Relaxed surfaces of CdNa7F23OMg8 (Pm)

Miller indices refer to the conventional cell with roughly a = 5.5 Å, b = 15.2 Å, c = 5.3 Å, beta = 90.1°. A slab's termination, or an adsorbate's site, needn't be the most stable one. Unless it was free, the lattice is the bulk crystal's, which may come from another functional.

A (010) slab (1 Cd, 23 F, 8 Mg, 7 Na and 1 O atoms), relaxed in r2SCAN+rVV10 with the first 15 atoms held:
40
Lattice="5.3082 0 0 -0.0104 5.4635 0 0 0 28.6436" pbc="T T F"
F 3.607 1.677 11.442
Mg 0.012 2.737 11.666
Mg 2.633 0.007 11.762
F 1.61 3.842 12.1
F 1.017 1.057 12.167
F 3.173 0.148 13.638
Na 2.592 2.44 13.613
F 4.811 2.928 13.598
Na 0.062 5.159 13.68
F 1.597 3.835 15.142
F 1.071 1.107 15.155
Mg 0.004 2.73 15.509
Mg 2.654 5.459 15.526
F 3.723 1.622 15.891
F 4.254 4.355 15.897
F 1.04 1.127 7.378
F 1.574 3.909 7.467
Mg 2.552 0.048 7.851
F 3.721 1.602 7.999
Mg 0.1 2.761 7.953
F 4.203 4.399 8.22
Cd 5.213 0.383 9.719
Na 2.697 2.939 9.721
O 0.442 2.416 9.802
F 2.178 5.32 9.792
F 4.284 4.464 11.265
Na 5.252 0.293 17.412
F 0.502 2.564 17.414
Na 2.726 3.018 17.405
F 2.154 5.288 17.419
F 3.706 1.634 18.939
F 4.265 4.366 18.943
Mg 0.015 2.722 19.324
Mg 2.644 5.452 19.327
F 1.035 1.071 19.663
F 1.63 3.802 19.668
Na 2.745 2.407 21.046
Na 5.221 5.139 21.048
F 3.086 0.19 21.212
F 4.89 2.919 21.21

A (10-1) slab (3 Cd, 69 F, 24 Mg, 21 Na and 3 O atoms), relaxed in r2SCAN+rVV10 with the first 40 atoms held:
120
Lattice="7.6103 0 0 0 15.2545 0 0 0 25.1014" pbc="T T F"
F 7.41 1.653 11.228
F 1.536 3.809 11.221
F 1.536 11.445 11.221
F 7.41 13.601 11.228
F 7.452 6.102 11.349
F 7.452 9.152 11.349
F 5.099 0 11.508
F 5.071 7.627 11.478
Mg 1.753 1.877 11.72
Mg 5.533 1.973 11.691
Mg 1.742 5.72 11.719
Mg 5.546 5.737 11.721
Mg 1.742 9.534 11.719
Mg 5.546 9.517 11.721
Mg 5.533 13.281 11.691
Mg 1.753 13.377 11.72
F 6.011 3.849 11.98
F 6.011 11.405 11.98
F 3.659 2.312 12.097
F 3.646 5.354 12.093
F 3.646 9.901 12.093
F 3.659 12.943 12.097
O 1.826 0 12.231
F 1.973 7.627 12.193
Cd 0.023 0 13.3
Na 7.56 7.627 13.372
Na 3.745 0 13.469
Na 3.841 7.627 13.478
F 5.972 1.516 13.587
F 1.247 2.379 13.611
F 1.321 5.366 13.614
F 5.868 6.108 13.638
F 5.868 9.146 13.638
F 1.321 9.888 13.614
F 1.247 12.876 13.611
F 5.972 13.738 13.587
Na 3.336 3.824 13.779
Na 3.336 11.43 13.779
Na 7.222 3.892 13.881
Na 7.222 11.363 13.881
F 5.658 3.814 7.426
F 5.658 11.441 7.426
F 3.685 1.848 7.453
F 3.685 13.406 7.453
F 3.724 5.93 7.56
F 1.53 7.627 7.594
F 3.724 9.325 7.56
F 1.663 0 7.744
Mg 1.851 1.939 7.945
Mg 5.592 1.931 7.922
Mg 5.59 5.651 7.935
Mg 5.59 9.604 7.935
Mg 1.851 13.316 7.945
Mg 5.592 13.323 7.922
Mg 1.855 5.769 7.981
Mg 1.855 9.485 7.981
F 5.764 7.627 8.142
F 7.561 2.07 8.206
F 1.977 3.855 8.162
F 1.977 11.399 8.162
F 7.561 13.184 8.206
O 5.638 0 8.283
F 7.529 5.6 8.257
F 7.529 9.655 8.257
Cd 3.868 0 9.365
Na 7.558 0 9.524
Na 3.865 7.627 9.495
Na 0.023 7.627 9.563
F 2.306 1.576 9.822
F 5.188 2.397 9.808
Na 7.314 3.794 9.8
F 5.226 5.389 9.819
F 5.226 9.865 9.819
Na 7.314 11.46 9.8
F 5.188 12.857 9.808
F 2.306 13.679 9.822
F 2.195 6.11 9.855
F 2.195 9.144 9.855
Na 3.489 3.877 9.96
Na 3.489 11.377 9.96
F 3.515 1.629 15.048
F 3.515 13.626 15.048
F 5.262 3.818 15.107
F 5.262 11.436 15.107
F 3.556 6.098 15.17
F 3.556 9.156 15.17
F 1.204 0 15.265
F 1.198 7.627 15.251
Mg 1.634 1.958 15.501
Mg 1.649 5.735 15.521
Mg 5.454 5.764 15.526
Mg 1.649 9.52 15.521
Mg 5.454 9.491 15.526
Mg 1.634 13.296 15.501
Mg 5.435 1.862 15.567
Mg 5.435 13.392 15.567
F 2.084 3.832 15.775
F 2.084 11.422 15.775
F 7.357 5.365 15.909
F 7.357 9.89 15.909
F 7.36 2.256 15.985
F 5.753 7.627 16.013
F 7.36 12.998 15.985
O 5.548 0 16.17
Cd 3.685 0 17.081
Na 7.599 0 17.145
Na 0.134 7.627 17.207
Na 3.642 7.627 17.183
F 2.011 1.427 17.389
F 4.921 2.43 17.436
Na 6.634 3.852 17.381
F 5.08 5.467 17.445
F 1.944 6.064 17.437
F 1.944 9.19 17.437
F 5.08 9.787 17.445
Na 6.634 11.402 17.381
F 4.921 12.825 17.436
F 2.011 13.828 17.389
Na 3.398 4.054 17.507
Na 3.398 11.201 17.507

A (001) slab (2 Cd, 46 F, 16 Mg, 14 Na and 2 O atoms), relaxed in r2SCAN+rVV10 with the first 32 atoms held:
80
Lattice="5.4635 0 0 0 15.2545 0 0 0 24.9005" pbc="T T F"
F 5.273 7.627 10.615
F 5.271 0 10.656
Na 2.933 0 11.116
Mg 5.456 1.973 11.089
Na 2.424 3.824 11.053
Mg 5.444 5.737 11.12
Mg 5.444 9.517 11.12
Na 2.424 11.43 11.053
Mg 5.456 13.281 11.089
Na 2.996 7.627 11.19
F 0.132 3.849 11.63
F 0.132 11.405 11.63
F 1.66 1.653 12.067
F 1.66 13.601 12.067
F 1.605 6.102 12.182
F 1.605 9.152 12.182
F 4.337 6.108 12.718
F 4.337 9.146 12.718
F 4.447 1.516 12.754
F 4.447 13.738 12.754
F 2.909 3.809 13.273
F 2.909 11.445 13.273
Cd 0.375 0 13.707
Na 0.272 7.627 13.708
Mg 2.717 1.877 13.782
Na 5.138 3.892 13.836
Mg 2.709 5.72 13.773
Mg 2.709 9.534 13.773
Na 5.138 11.363 13.836
Mg 2.717 13.377 13.782
O 2.412 0 14.198
F 2.543 7.627 14.274
F 4.521 1.711 7.607
F 4.443 5.847 7.563
F 4.443 9.408 7.563
F 4.521 13.543 7.607
F 2.657 3.779 7.967
F 2.657 11.475 7.967
Na 5.344 3.85 8.171
Na 5.344 11.405 8.171
Cd 0.217 0 8.322
Na 0.047 7.627 8.343
O 2.304 0 8.509
Mg 2.798 1.887 8.521
Mg 2.82 5.664 8.515
F 2.422 7.627 8.541
Mg 2.82 9.591 8.515
Mg 2.798 13.367 8.521
F 1.049 2.326 9.469
F 1.095 5.415 9.467
F 1.095 9.839 9.467
F 1.049 12.928 9.469
F 3.755 2.219 10.174
F 3.747 5.424 10.175
F 3.747 9.831 10.175
F 3.755 13.035 10.174
F 1.011 2.376 14.689
F 1.007 5.451 14.713
F 1.007 9.803 14.713
F 1.011 12.879 14.689
F 3.861 2.234 15.394
F 3.845 5.435 15.393
F 3.845 9.819 15.393
F 3.861 13.021 15.394
F 5.236 0 16.185
Mg 0.108 2.009 16.347
Mg 0.108 13.245 16.347
Na 2.741 0 16.448
Mg 0.096 5.669 16.391
F 5.165 7.627 16.402
Mg 0.096 9.585 16.391
Na 2.782 7.627 16.548
Na 2.764 3.815 16.776
Na 2.764 11.44 16.776
F 5.213 3.834 16.987
F 5.213 11.42 16.987
F 1.725 1.829 17.288
F 1.743 5.802 17.306
F 1.743 9.452 17.306
F 1.725 13.425 17.288

A (101) slab (3 Cd, 69 F, 24 Mg, 21 Na and 3 O atoms), relaxed in r2SCAN+rVV10 with the first 40 atoms held:
120
Lattice="7.6248 0 0 0 15.2545 0 0 0 25.0561" pbc="T T F"
Na 3.862 3.824 11.214
Na 3.862 11.43 11.214
Na 7.575 3.892 11.297
Na 7.575 11.363 11.297
F 2.607 1.653 11.409
F 2.607 13.601 11.409
F 5.552 2.312 11.488
F 5.556 5.354 11.475
F 2.488 6.102 11.454
F 2.488 9.152 11.454
F 5.556 9.901 11.475
F 5.552 12.943 11.488
Na 4.184 0 11.613
Na 0.468 7.627 11.62
Cd 0.543 0 11.692
Na 4.177 7.627 11.709
F 6.182 0 12.91
F 0.267 2.379 12.924
F 6.212 7.627 12.882
F 0.267 12.876 12.924
F 0.266 5.366 12.998
F 0.266 9.888 12.998
F 2.665 3.809 13.144
F 2.665 11.445 13.144
Mg 6.013 1.973 13.35
Mg 6.013 13.281 13.35
Mg 2.172 1.877 13.376
Mg 2.173 5.72 13.365
Mg 5.983 5.737 13.364
Mg 2.173 9.534 13.365
Mg 5.983 9.517 13.364
Mg 2.172 13.377 13.376
O 1.663 0 13.463
F 1.705 7.627 13.609
F 4.076 6.108 13.74
F 4.076 9.146 13.74
F 4.13 1.516 13.843
F 5.737 3.849 13.835
F 5.737 11.405 13.835
F 4.13 13.738 13.843
F 6.084 1.573 7.567
Na 0.039 3.948 7.594
Na 3.306 3.872 7.644
F 1.695 5.42 7.633
F 1.695 9.835 7.633
Na 0.039 11.307 7.594
Na 3.306 11.383 7.644
F 6.084 13.682 7.567
F 1.632 2.314 7.651
F 6.17 6.043 7.654
F 6.17 9.212 7.654
F 1.632 12.941 7.651
Na 0.223 7.627 7.92
Na 4.392 7.627 7.875
Na 0.133 0 7.972
Cd 4.453 0 8.041
F 2.358 0 8.957
F 2.377 7.627 9.037
F 3.98 2.304 9.077
F 3.98 12.95 9.077
F 3.983 5.35 9.179
F 3.983 9.904 9.179
F 6.37 3.792 9.354
F 6.37 11.462 9.354
Mg 2.097 1.951 9.523
Mg 2.079 5.771 9.55
Mg 2.079 9.484 9.55
Mg 2.097 13.304 9.523
Mg 5.907 1.893 9.615
Mg 5.889 5.717 9.568
Mg 5.889 9.537 9.568
Mg 5.907 13.362 9.615
O 5.528 0 9.82
F 5.44 7.627 9.829
F 1.836 3.849 9.942
F 0.174 6.11 9.91
F 0.174 9.144 9.91
F 1.836 11.405 9.942
F 0.244 1.495 9.962
F 0.244 13.759 9.962
Na 0.116 3.823 15.147
Na 0.116 11.431 15.147
F 6.576 1.749 15.177
Na 3.924 3.861 15.239
F 6.423 6.1 15.233
F 6.423 9.155 15.233
Na 3.924 11.394 15.239
F 6.576 13.506 15.177
F 1.882 2.361 15.266
F 1.859 5.361 15.266
F 1.859 9.894 15.266
F 1.882 12.894 15.266
Na 4.299 7.627 15.536
Na 0.395 0 15.581
Cd 4.356 0 15.589
Na 0.471 7.627 15.613
F 2.412 0 16.835
F 4.137 2.192 16.796
F 4.165 5.568 16.835
F 4.165 9.686 16.835
F 4.137 13.062 16.796
F 2.43 7.627 16.912
F 6.293 3.834 17.017
F 6.293 11.421 17.017
Mg 6.144 1.87 17.105
Mg 2.212 2.031 17.139
Mg 2.219 5.672 17.147
Mg 6.106 5.752 17.119
Mg 6.106 9.503 17.119
Mg 2.219 9.582 17.147
Mg 2.212 13.223 17.139
Mg 6.144 13.385 17.105
O 5.734 0 17.151
F 0.355 5.996 17.494
F 5.753 7.627 17.474
F 0.355 9.258 17.494
F 0.396 1.715 17.562
F 0.396 13.539 17.562
F 2.211 3.859 17.714
F 2.211 11.395 17.714
